Relaxed structures: F-43m GaP(111)B on P63mc ZnS(0001)A [4H polytype]

4 cells of GaP(111)B on 4 of ZnS(0001)A, with [1-10] along [11-20]; the film is strained by −1.2% and −1.2% in the plane and +0.6% along its normal. The learned potential PET-MAD placed the film on the substrate, for up to three pairs of terminations. DFT then relaxed up to 6 Å on each side of the interface, with the rest of the substrate held and the rest of the film rigid, and the same atoms of each slab alone.

The strained slab of F-43m GaP(111)B alone (32 Ga and 32 P atoms), relaxed in r2SCAN+rVV10:
64
Lattice="7.5918 0 0 -3.7959 6.5747 0 0 0 38.4" pbc="T T F"
P -1.893 3.334 6.826
P -3.725 6.508 6.826
P -0.06 6.508 6.826
Ga -0.391 1.934 7.836
Ga 4.196 1.935 7.836
Ga 1.903 5.907 7.837
Ga -1.892 5.45 7.861
P 0.038 2.18 10.139
P 3.769 2.181 10.139
P 1.903 5.412 10.139
P -1.892 5.449 10.191
Ga 5.699 1.066 10.934
Ga 1.903 1.05 10.96
Ga -0.008 4.361 10.96
Ga 3.816 4.362 10.96
P 1.904 1.065 13.307
P 5.7 1.065 13.307
P 0.007 4.352 13.307
P 3.802 4.352 13.307
Ga 1.905 3.256 14.111
Ga 5.7 3.256 14.111
Ga 0.007 6.544 14.111
Ga 3.802 6.544 14.111
P 1.904 3.256 16.464
P 5.7 3.256 16.464
P 0.007 6.543 16.464
P 3.802 6.543 16.464
Ga 0.006 2.16 17.269
Ga 3.802 2.16 17.269
Ga -1.891 5.448 17.269
Ga 1.905 5.448 17.269
P 0.006 2.16 19.622
P 3.802 2.16 19.622
P -1.891 5.448 19.622
P 1.904 5.448 19.622
Ga 1.905 1.065 20.426
Ga 5.7 1.065 20.426
Ga 0.007 4.352 20.426
Ga 3.802 4.352 20.426
P 1.904 1.065 22.779
P 5.7 1.065 22.779
P 0.007 4.352 22.779
P 3.802 4.352 22.779
Ga 1.905 3.256 23.583
Ga 5.7 3.256 23.583
Ga 0.007 6.544 23.583
Ga 3.802 6.544 23.583
P 1.905 3.325 25.946
P 5.702 3.255 25.896
P 0.062 6.511 25.947
P 3.745 6.509 25.946
Ga 0.024 2.152 26.618
Ga 3.789 2.155 26.62
Ga -1.891 5.463 26.622
Ga 1.904 5.451 27.044
P -0.02 2.178 28.95
P 3.831 2.181 28.954
P -1.891 5.426 28.954
Ga 1.906 1.073 29.272
P 1.9 5.449 29.601
Ga 5.702 1.308 30.076
Ga -0.207 4.232 30.08
Ga 4.013 4.238 30.083
P 5.7 3.257 31.617

The interface (32 Ga, 32 P, 32 S and 32 Zn atoms), relaxed in r2SCAN+rVV10:
128
Lattice="7.5918 0 0 -3.7959 6.5747 0 0 0 64" pbc="T T F"
S 3.794 2.159 7.187
S -1.864 5.505 7.19
S 1.863 5.505 7.19
Zn 3.795 0.009 8.067
Zn 2.279 3.515 8.123
Zn 5.309 3.516 8.121
Zn 3.794 6.139 8.122
S -0.002 0.02 10.386
S 3.795 0.003 10.413
S -1.886 3.282 10.386
S 1.881 3.282 10.385
Zn 1.915 1.089 11.171
Zn 5.675 1.089 11.17
Zn -0.002 4.406 11.17
Zn 3.793 4.387 11.182
S 1.898 1.096 13.503
S 5.694 1.096 13.503
S 0 4.383 13.503
S 3.796 4.383 13.503
Zn 0 0 14.282
Zn 3.796 0 14.282
Zn -1.898 3.287 14.282
Zn 1.898 3.287 14.282
S 0 0 16.605
S 3.796 0 16.605
S -1.898 3.287 16.605
S 1.898 3.287 16.605
Zn 0 2.192 17.384
Zn 3.796 2.192 17.384
Zn -1.898 5.479 17.384
Zn 1.898 5.479 17.384
S 0 2.192 19.715
S 3.796 2.192 19.715
S -1.898 5.479 19.715
S 1.898 5.479 19.715
Zn 0 0 20.495
Zn 3.796 0 20.495
Zn -1.898 3.287 20.495
Zn 1.898 3.287 20.495
S 0 0 22.818
S 3.796 0 22.818
S -1.898 3.287 22.818
S 1.898 3.287 22.818
Zn 1.898 1.096 23.597
Zn 5.694 1.096 23.597
Zn 0 4.383 23.597
Zn 3.796 4.383 23.597
S 1.9 1.091 25.923
S 5.698 1.091 25.923
S 0.003 4.376 25.923
S 3.799 4.378 25.932
Zn -1.892 3.28 26.702
Zn 1.899 3.28 26.702
Zn -3.793 6.572 26.702
Zn 0.003 6.569 26.69
S -1.892 3.276 29.029
S 1.907 3.276 29.029
S -3.789 6.561 29.029
S 0.007 6.562 29.004
Zn 0.008 2.179 29.761
Zn 3.804 2.165 29.828
Zn -1.879 5.473 29.828
Zn 1.894 5.473 29.828
S 0.011 2.175 32.211
P 3.807 2.198 32.168
P -1.907 5.451 32.168
P 1.929 5.451 32.168
Ga 1.978 1.039 33.022
Ga 5.636 1.039 33.022
Ga 0.011 4.446 33.022
Ga 3.807 4.366 33.024
P 1.898 1.082 35.369
P 5.715 1.082 35.369
P 0.011 4.351 35.369
P 3.807 4.364 35.374
Ga 1.915 3.271 36.178
Ga 5.698 3.271 36.178
Ga 3.807 6.547 36.178
Ga 0.011 6.555 36.165
P 1.908 3.267 38.527
P 5.704 3.267 38.527
P 0.01 6.555 38.527
P 3.806 6.555 38.527
Ga 0.01 2.172 39.331
Ga 3.806 2.172 39.331
Ga -1.888 5.459 39.331
Ga 1.908 5.459 39.331
P 0.01 2.171 41.684
P 3.806 2.171 41.684
P -1.888 5.459 41.684
P 1.908 5.459 41.684
Ga 1.908 1.076 42.489
Ga 5.704 1.076 42.489
Ga 0.01 4.363 42.489
Ga 3.806 4.363 42.489
P 1.908 1.076 44.842
P 5.704 1.076 44.842
P 0.01 4.363 44.842
P 3.806 4.363 44.842
Ga 1.908 3.267 45.646
Ga 5.704 3.267 45.646
Ga 0.01 6.555 45.646
Ga 3.806 6.555 45.646
P 1.908 3.267 47.999
P 5.704 3.267 47.999
P 0.01 6.555 47.999
P 3.806 6.555 47.999
Ga 0.01 2.172 48.803
Ga 3.806 2.172 48.803
Ga -1.888 5.459 48.803
Ga 1.908 5.459 48.803
P 3.807 2.17 51.116
P 0.01 2.241 51.166
P -1.833 5.427 51.167
P 1.851 5.424 51.166
Ga 1.894 1.07 51.84
Ga 5.721 1.067 51.838
Ga 3.806 4.378 51.842
Ga 0.009 4.366 52.264
P 1.936 1.096 54.174
P 5.677 1.093 54.17
P 3.806 4.342 54.175
Ga -3.785 6.563 54.492
P 0.005 4.364 54.821
Ga 3.808 0.223 55.296
Ga 5.49 3.147 55.3
Ga 2.118 3.153 55.303
P 3.805 2.172 56.837

The interface (32 Ga, 32 P, 32 S and 32 Zn atoms), relaxed in r2SCAN+rVV10:
128
Lattice="7.5918 0 0 -3.7959 6.5747 0 0 0 64" pbc="T T F"
S 3.794 2.159 7.78
S -1.864 5.505 7.782
S 1.863 5.505 7.782
Zn 3.795 0.009 8.659
Zn 2.279 3.515 8.715
Zn 5.309 3.516 8.713
Zn 3.794 6.139 8.714
S -0.002 0.02 10.978
S 3.795 0.003 11.005
S -1.886 3.282 10.978
S 1.881 3.282 10.978
Zn 1.915 1.089 11.763
Zn 5.675 1.089 11.762
Zn -0.002 4.406 11.762
Zn 3.793 4.387 11.775
S 1.898 1.096 14.095
S 5.694 1.096 14.095
S 0 4.383 14.095
S 3.796 4.383 14.095
Zn 0 0 14.874
Zn 3.796 0 14.874
Zn -1.898 3.287 14.874
Zn 1.898 3.287 14.874
S 0 0 17.198
S 3.796 0 17.198
S -1.898 3.287 17.198
S 1.898 3.287 17.198
Zn 0 2.192 17.977
Zn 3.796 2.192 17.977
Zn -1.898 5.479 17.977
Zn 1.898 5.479 17.977
S 0 2.192 20.308
S 3.796 2.192 20.308
S -1.898 5.479 20.308
S 1.898 5.479 20.308
Zn 0 0 21.087
Zn 3.796 0 21.087
Zn -1.898 3.287 21.087
Zn 1.898 3.287 21.087
S 0 0 23.41
S 3.796 0 23.41
S -1.898 3.287 23.41
S 1.898 3.287 23.41
Zn 1.898 1.096 24.189
Zn 5.694 1.096 24.189
Zn 0 4.383 24.189
Zn 3.796 4.383 24.189
S 1.996 1.076 26.484
S 5.682 1.118 26.512
S 3.773 4.36 26.495
S -0.005 4.381 26.592
Zn 0.04 0.023 27.077
Zn 1.899 3.235 27.318
Zn 3.858 0.005 27.438
Zn 5.651 3.289 27.353
S 0.049 0.056 29.343
S 1.957 3.096 29.646
S 5.533 3.277 29.706
S 3.924 0.006 29.834
Zn -1.865 5.515 29.944
Zn -0.049 2.23 30.246
Zn 2.099 5.296 30.241
Zn 3.715 2.146 31.08
S 6.747 1.441 32.267
Ga 3.053 5.579 32.364
P 3.297 2.13 33.553
P -2.592 5.446 33.886
P 1.413 5.453 34.114
P -0.554 2.112 34.233
Ga -0.594 6.568 34.572
Ga 1.484 3.216 34.676
Ga 5.033 3.259 34.722
Ga 3.257 6.488 35.135
P -0.583 6.488 37.011
P 1.354 3.159 37.075
P 5.102 3.188 37.097
P 3.242 6.478 37.391
Ga 5.072 1.007 37.945
Ga -0.56 4.291 37.886
Ga 1.391 1.009 37.974
Ga 3.219 4.238 37.975
P 1.334 0.997 40.301
P 5.129 0.997 40.301
P -0.564 4.284 40.301
P 3.232 4.284 40.301
Ga -0.565 2.092 41.106
Ga 3.231 2.092 41.106
Ga -2.462 5.38 41.106
Ga 1.333 5.38 41.106
P -0.564 2.092 43.459
P 3.232 2.092 43.459
P -2.462 5.38 43.459
P 1.333 5.38 43.459
Ga 1.334 3.188 44.263
Ga 5.129 3.188 44.263
Ga -0.565 6.476 44.263
Ga 3.231 6.476 44.263
P 1.334 3.188 46.616
P 5.129 3.188 46.616
P -0.564 6.476 46.616
P 3.232 6.476 46.616
Ga 1.334 0.997 47.42
Ga 5.129 0.997 47.42
Ga -0.564 4.284 47.42
Ga 3.231 4.284 47.42
P 1.334 0.997 49.773
P 5.129 0.997 49.773
P -0.564 4.284 49.773
P 3.232 4.284 49.773
Ga -0.565 2.092 50.578
Ga 3.231 2.092 50.578
Ga -2.462 5.38 50.578
Ga 1.333 5.38 50.578
P -0.573 2.09 52.916
P 3.239 2.09 52.917
P -2.463 5.381 52.935
P 1.333 5.392 52.915
Ga 1.332 3.192 53.669
Ga 5.129 3.18 53.764
Ga -0.557 6.483 53.765
Ga 3.222 6.484 53.762
P 1.334 3.194 56.079
P 3.461 0.037 56.155
P 6.797 0.038 56.151
P 5.128 2.927 56.153
Ga 1.333 0.846 56.26
Ga -0.702 4.367 56.259
Ga 3.368 4.368 56.262

The strained slab of F-43m GaP(111)B alone (32 Ga and 32 P atoms), relaxed in r2SCAN+rVV10:
64
Lattice="7.5918 0 0 -3.7959 6.5747 0 0 0 38.4" pbc="T T F"
Ga 1.346 0.978 7.484
P 1.345 5.361 8.436
P -0.448 2.014 8.671
P 3.14 2.014 8.672
P -2.45 5.482 8.672
Ga 5.142 3.171 9.104
Ga 1.345 3.325 9.537
Ga -0.418 6.38 9.538
Ga 3.109 6.379 9.537
P 5.141 3.169 11.615
P 1.345 3.176 11.861
P -0.547 6.453 11.861
P 3.236 6.452 11.861
Ga 1.344 0.977 12.607
Ga 5.141 1.013 12.594
Ga -0.584 4.247 12.594
Ga 3.274 4.247 12.594
P 1.343 0.976 14.952
P 5.138 0.976 14.952
P -0.555 4.263 14.952
P 3.241 4.263 14.952
Ga -0.556 2.072 15.757
Ga 3.24 2.072 15.757
Ga -2.453 5.359 15.757
Ga 1.343 5.359 15.757
P -0.555 2.072 18.109
P 3.241 2.072 18.109
P -2.453 5.359 18.109
P 1.343 5.359 18.109
Ga 1.343 3.168 18.914
Ga 5.138 3.168 18.914
Ga -0.556 6.455 18.914
Ga 3.24 6.455 18.914
P 1.343 3.168 21.267
P 5.138 3.168 21.267
P -0.555 6.455 21.267
P 3.24 6.455 21.267
Ga 1.343 0.976 22.071
Ga 5.138 0.976 22.071
Ga -0.555 4.264 22.071
Ga 3.24 4.264 22.071
P 1.343 0.976 24.424
P 5.138 0.976 24.424
P -0.555 4.263 24.424
P 3.241 4.263 24.424
Ga -0.556 2.072 25.229
Ga 3.24 2.072 25.229
Ga -2.453 5.359 25.229
Ga 1.343 5.359 25.229
P -0.564 2.07 27.567
P 3.248 2.07 27.568
P -2.454 5.361 27.586
P 1.342 5.372 27.566
Ga 1.341 3.172 28.32
Ga 5.138 3.159 28.415
Ga -0.548 6.463 28.416
Ga 3.231 6.463 28.413
P 1.343 3.174 30.73
P 3.47 0.017 30.806
P 6.806 0.018 30.802
P 5.137 2.906 30.804
Ga 1.342 0.825 30.911
Ga -0.693 4.346 30.91
Ga 3.377 4.348 30.913
